Relaxed structures: Pnma TiB(210) on Im-3m W(100)

1 cell of TiB(210) on 4 of W(100), with [001] along [01-1]; the film is strained by +3.6% and −1.9% in the plane and +0.0% along its normal. The learned potential PET-MAD placed the film on the substrate, for up to three pairs of terminations. DFT then relaxed up to 6 Å on each side of the interface, with the rest of the substrate held and the rest of the film rigid, and the same atoms of each slab alone.

The interface (24 B, 24 Ti and 32 W atoms), relaxed in r2SCAN+rVV10:
80
Lattice="3.1589 3.1589 0 -6.3177 6.3177 0 0 0 38.4" pbc="T T F"
W -1.573 1.579 7.231
W -4.732 4.738 7.231
W -1.573 4.738 7.231
W -4.732 7.897 7.231
W -3.156 3.159 8.626
W 0.002 3.159 8.626
W -6.315 6.318 8.626
W -3.156 6.318 8.626
W -1.579 1.58 10.277
W 1.58 1.579 10.277
W -4.738 4.738 10.277
W -1.579 4.738 10.277
W 0 0 11.82
W -3.159 3.159 11.82
W 0 3.159 11.82
W -3.159 6.318 11.82
W 1.573 1.573 13.416
W -4.737 4.74 13.419
W -1.573 4.745 13.416
W 1.578 4.738 13.419
W 3.139 3.146 14.995
W -3.145 3.179 14.995
W -0.012 3.156 14.971
W -3.155 6.331 14.971
W 1.526 1.54 16.578
W 1.568 4.733 16.578
W -4.732 4.75 16.578
W -1.539 4.793 16.578
W -0.068 3.152 18.052
W -3.151 6.387 18.052
W 2.99 2.992 18.223
W -2.99 3.329 18.223
Ti 0.94 1.525 19.912
B -1.081 3.193 19.896
Ti -1.523 5.381 19.912
B -3.191 7.401 19.896
Ti 1.203 4.334 20.236
Ti -4.331 5.118 20.237
B -2.66 3.471 20.567
B -3.469 8.98 20.567
B 1.553 2.608 21.873
B -2.606 4.768 21.873
Ti -0.805 3.131 22.091
Ti -3.128 7.125 22.091
Ti 0.375 0.477 22.542
Ti -0.475 5.945 22.542
B 1.214 4.18 22.689
B -4.177 5.106 22.689
B -0.034 4.132 24.032
B -4.13 6.355 24.033
Ti 1.622 2.358 24.205
Ti -2.355 4.699 24.205
Ti -1.195 2.008 24.666
Ti -2.005 7.515 24.667
B -0.356 5.74 24.852
B -5.74 6.677 24.853
B 0.615 1.609 26.189
B -1.606 5.707 26.188
Ti 0.048 3.928 26.368
Ti -3.933 6.282 26.368
Ti 2.738 2.773 26.816
Ti -2.77 3.584 26.816
B -0.986 1.931 26.994
B -1.928 7.307 26.994
B -0.943 3.168 28.326
B -3.163 7.264 28.327
Ti 0.828 1.516 28.525
Ti -1.512 5.492 28.526
Ti 1.175 4.338 28.935
Ti -4.336 5.146 28.936
B -2.549 3.488 29.157
B -3.483 8.872 29.157
B 1.599 2.552 30.511
B -2.549 4.724 30.513
Ti -0.704 3.071 30.621
Ti -3.069 7.029 30.622
Ti -0.365 5.916 31.113
Ti -5.912 6.687 31.114
B 1.28 4.182 31.176
B -4.178 5.042 31.179

The strained slab of Pnma TiB(210) alone (24 B and 24 Ti atoms), relaxed in r2SCAN+rVV10:
48
Lattice="3.1589 3.1589 0 -6.3177 6.3177 0 0 0 25.6" pbc="T T F"
B -0.932 3.226 7.131
B -3.222 7.254 7.131
Ti 0.793 1.565 7.244
Ti -1.561 5.529 7.244
Ti 1.107 4.419 7.654
Ti -4.415 5.215 7.654
B -2.558 3.542 7.815
B -3.538 8.88 7.815
B 1.536 2.567 9.152
B -2.563 4.786 9.152
Ti -0.77 3.134 9.364
Ti -3.13 7.092 9.364
Ti 0.378 0.434 9.786
Ti -0.43 5.943 9.786
B 1.211 4.183 9.97
B -4.18 5.111 9.97
B -0.03 4.135 11.313
B -4.132 6.352 11.313
Ti 1.612 2.365 11.499
Ti -2.361 4.71 11.499
Ti -1.198 2.016 11.96
Ti -2.011 7.52 11.96
B -0.35 5.735 12.131
B -5.734 6.672 12.132
B 0.622 1.604 13.468
B -1.6 5.702 13.467
Ti 0.054 3.923 13.647
Ti -3.927 6.277 13.647
Ti 2.744 2.768 14.095
Ti -2.763 3.579 14.095
B -0.979 1.926 14.273
B -1.922 7.302 14.274
B -0.937 3.163 15.605
B -3.157 7.259 15.606
Ti 0.834 1.511 15.804
Ti -1.506 5.487 15.805
Ti 1.182 4.333 16.215
Ti -4.33 5.141 16.216
B -2.543 3.483 16.436
B -3.477 8.867 16.436
B 1.605 2.547 17.79
B -2.543 4.719 17.792
Ti -0.698 3.066 17.9
Ti -3.062 7.024 17.901
Ti -0.359 5.911 18.392
Ti -5.906 6.682 18.393
B 1.287 4.177 18.455
B -4.172 5.037 18.458
